Relaxed structures: Pmc21 ScAlN2(100) [wurtzite (11-20)] on Cmcm CsCuO(110)

1 cell of ScAlN2(100) on 1 of CsCuO(110), with [001] along [001]; the film is strained by +0.2% and −0.4% in the plane and +0.3% along its normal. The learned potential PET-MAD placed the film on the substrate, for up to three pairs of terminations. DFT then relaxed up to 6 Å on each side of the interface, with the rest of the substrate held and the rest of the film rigid, and the same atoms of each slab alone.

The interface (12 Al, 10 Cs, 10 Cu, 24 N, 10 O and 12 Sc atoms), relaxed in r2SCAN+rVV10:
78
Lattice="4.9161 0 0 0 5.9262 0 0 0 57.6" pbc="T T F"
Cs 1.231 3.441 6.993
O 3.676 5.013 7.993
Cu 2.452 0.285 8.593
Cu 4.906 0.279 8.593
O 1.218 1.478 9.207
Cs 3.683 3.069 10.274
Cs 1.229 0.386 12.13
O 3.687 2.047 13.106
Cu 0 3.206 13.787
Cu 2.458 3.206 13.787
O 1.229 4.365 14.468
Cs 3.687 0.099 15.445
Cs 1.229 3.268 17.308
O 3.687 4.929 18.284
Cu 0 0.162 18.965
Cu 2.458 0.162 18.965
O 1.229 1.321 19.646
Cs 3.687 2.981 20.623
Cs 1.229 0.225 22.486
O 3.687 1.885 23.462
Cu 0 3.044 24.143
Cu 2.458 3.044 24.143
O 1.229 4.203 24.825
Cs 3.687 5.864 25.801
Cs 1.229 3.17 27.643
O 3.82 4.919 28.513
Cu 2.56 5.822 29.46
Cu 0.119 5.81 29.552
Cs 3.661 2.696 30.512
O 1.364 0.826 30.559
Al 1.754 0.145 32.242
N 3.598 0.191 32.286
N 1.132 4.32 32.269
Al 4.351 4.592 32.77
N 1.322 1.153 33.911
Sc 4.085 1.272 33.925
Sc 1.649 3.267 33.912
N 3.788 3.372 34.026
N 3.625 0.139 35.592
Al 1.733 0.236 35.584
N 1.162 4.38 35.604
Al 4.2 4.29 35.675
N 1.343 1.164 37.27
Sc 4.098 1.214 37.27
Sc 1.638 3.284 37.27
N 3.799 3.335 37.27
N 3.615 0.128 38.935
Al 1.734 0.229 38.936
Al 4.191 4.27 38.935
N 1.157 4.371 38.936
N 1.343 1.164 40.601
Sc 4.098 1.214 40.6
Sc 1.638 3.284 40.601
N 3.799 3.335 40.6
N 3.615 0.128 42.265
Al 1.734 0.229 42.266
Al 4.191 4.27 42.265
N 1.157 4.371 42.266
N 1.343 1.164 43.931
Sc 4.098 1.214 43.931
Sc 1.638 3.284 43.931
N 3.799 3.335 43.931
N 3.615 0.128 45.596
Al 1.734 0.229 45.597
Al 4.191 4.27 45.596
N 1.157 4.371 45.597
N 1.336 1.162 47.235
N 3.793 3.341 47.236
Sc 4.086 1.214 47.262
Sc 1.627 3.287 47.265
Al 1.697 0.261 48.925
Al 4.153 4.242 48.925
N 3.598 0.126 48.966
N 1.138 4.378 48.967
N 1.264 1.27 50.469
N 3.72 3.237 50.472
Sc 4.065 1.244 50.605
Sc 1.606 3.263 50.606

The strained slab of Pmc21 ScAlN2(100) [wurtzite (11-20)] alone (12 Al, 24 N and 12 Sc atoms), relaxed in r2SCAN+rVV10:
48
Lattice="4.9161 0 0 0 5.9262 0 0 0 32" pbc="T T F"
N 3.578 0.159 6.839
N 1.12 4.33 6.84
Al 1.821 0.022 7.124
Al 4.279 4.467 7.124
N 1.329 1.14 8.543
Sc 4.098 1.244 8.457
Sc 1.64 3.244 8.457
N 3.787 3.349 8.542
N 3.635 0.129 10.154
Al 1.75 0.212 10.193
Al 4.207 4.275 10.193
N 1.177 4.359 10.154
N 1.356 1.158 11.826
Sc 4.111 1.209 11.826
Sc 1.65 3.279 11.826
N 3.812 3.329 11.826
N 3.628 0.122 13.491
Al 1.746 0.223 13.492
Al 4.204 4.265 13.491
N 1.169 4.366 13.492
N 1.356 1.158 15.157
Sc 4.111 1.209 15.156
Sc 1.65 3.279 15.157
N 3.812 3.329 15.156
N 3.628 0.122 16.821
Al 1.746 0.223 16.823
Al 4.204 4.265 16.821
N 1.169 4.366 16.823
N 1.356 1.158 18.488
Sc 4.111 1.209 18.487
Sc 1.65 3.279 18.487
N 3.812 3.329 18.487
N 3.628 0.122 20.152
Al 1.746 0.223 20.153
Al 4.204 4.265 20.152
N 1.169 4.366 20.153
N 1.349 1.156 21.791
Sc 4.099 1.208 21.818
Sc 1.64 3.281 21.821
N 3.806 3.335 21.792
N 3.611 0.12 23.522
Al 1.71 0.256 23.481
Al 4.166 4.237 23.482
N 1.151 4.372 23.523
N 1.276 1.264 25.026
N 3.733 3.232 25.028
Sc 4.078 1.238 25.161
Sc 1.618 3.258 25.163

The interface (12 Al, 10 Cs, 10 Cu, 24 N, 10 O and 12 Sc atoms), relaxed in r2SCAN+rVV10:
78
Lattice="4.9161 0 0 0 5.9262 0 0 0 57.6" pbc="T T F"
Cs 1.231 3.441 6.84
O 3.676 5.013 7.84
Cu 2.452 0.285 8.439
Cu 4.906 0.279 8.44
O 1.218 1.478 9.053
Cs 3.683 3.069 10.121
Cs 1.229 0.386 11.976
O 3.687 2.047 12.952
Cu 0 3.206 13.634
Cu 2.458 3.206 13.634
O 1.229 4.365 14.315
Cs 3.687 0.099 15.291
Cs 1.229 3.268 17.154
O 3.687 4.929 18.13
Cu 0 0.162 18.812
Cu 2.458 0.162 18.812
O 1.229 1.321 19.493
Cs 3.687 2.981 20.469
Cs 1.229 0.225 22.332
O 3.687 1.885 23.308
Cu 0 3.044 23.99
Cu 2.458 3.044 23.99
O 1.229 4.203 24.671
Cs 3.687 5.864 25.647
Cs 1.113 3.111 27.505
O 3.511 4.848 28.389
Cu 4.749 5.847 29.264
Cu 2.277 5.856 29.261
O 1.051 1.005 30.11
Cs 3.56 2.669 30.443
Sc 1.158 0.708 32.314
N 3.237 0.754 32.599
N 0.801 4.648 32.564
Sc 3.628 4.748 32.562
N 0.673 1.84 34.022
Al 3.709 1.731 34.136
N 3.128 3.521 34.092
Al 1.235 3.627 34.114
Sc 1.151 0.746 35.721
N 3.321 0.797 35.784
N 0.857 4.542 35.793
Sc 3.613 4.601 35.784
Al 3.722 1.711 37.427
N 0.687 1.812 37.428
N 3.146 3.494 37.427
Al 1.264 3.595 37.428
Sc 1.168 0.725 39.093
N 3.33 0.776 39.092
N 0.874 4.53 39.093
Sc 3.629 4.581 39.092
Al 3.722 1.711 40.757
N 0.687 1.812 40.758
N 3.146 3.494 40.757
Al 1.264 3.595 40.758
Sc 1.168 0.725 42.423
N 3.33 0.776 42.423
N 0.874 4.53 42.423
Sc 3.629 4.581 42.423
Al 3.722 1.711 44.088
N 0.687 1.812 44.089
N 3.146 3.494 44.088
Al 1.264 3.595 44.089
Sc 1.168 0.725 45.754
N 3.33 0.776 45.754
N 0.874 4.53 45.754
Sc 3.629 4.581 45.754
Al 3.72 1.719 47.381
N 0.687 1.808 47.432
N 3.145 3.498 47.433
Al 1.262 3.587 47.382
N 3.305 0.795 49.037
N 0.847 4.514 49.037
Sc 1.16 0.695 49.123
Sc 3.618 4.613 49.122
Al 3.798 1.923 50.434
Al 1.34 3.386 50.434
N 0.634 1.775 50.742
N 3.092 3.534 50.743

The strained slab of Pmc21 ScAlN2(100) [wurtzite (11-20)] alone (12 Al, 24 N and 12 Sc atoms), relaxed in r2SCAN+rVV10:
48
Lattice="4.9161 0 0 0 5.9262 0 0 0 32" pbc="T T F"
Sc 1.149 0.705 6.859
Sc 3.607 4.606 6.859
N 3.239 0.666 6.994
N 0.781 4.645 6.994
Al 3.691 1.689 8.531
N 0.668 1.822 8.484
N 3.125 3.489 8.484
Al 1.233 3.622 8.531
Sc 1.153 0.726 10.174
N 3.316 0.783 10.207
N 0.858 4.528 10.207
Sc 3.611 4.585 10.174
Al 3.721 1.713 11.847
N 0.686 1.814 11.848
N 3.144 3.496 11.846
Al 1.263 3.597 11.848
Sc 1.167 0.727 13.512
N 3.329 0.777 13.512
N 0.873 4.532 13.512
Sc 3.627 4.583 13.512
Al 3.721 1.713 15.177
N 0.686 1.814 15.178
N 3.144 3.496 15.177
Al 1.263 3.597 15.178
Sc 1.167 0.727 16.843
N 3.329 0.777 16.843
N 0.873 4.532 16.843
Sc 3.627 4.583 16.843
Al 3.721 1.713 18.508
N 0.686 1.814 18.509
N 3.144 3.496 18.508
Al 1.263 3.597 18.509
Sc 1.167 0.727 20.174
N 3.329 0.777 20.173
N 0.873 4.532 20.174
Sc 3.627 4.583 20.173
Al 3.719 1.721 21.801
Al 1.261 3.589 21.802
N 0.686 1.81 21.852
N 3.144 3.5 21.852
Sc 1.158 0.697 23.543
N 3.303 0.796 23.456
N 0.846 4.516 23.457
Sc 3.617 4.615 23.541
Al 3.797 1.925 24.853
Al 1.338 3.388 24.854
N 0.632 1.777 25.162
N 3.09 3.535 25.163
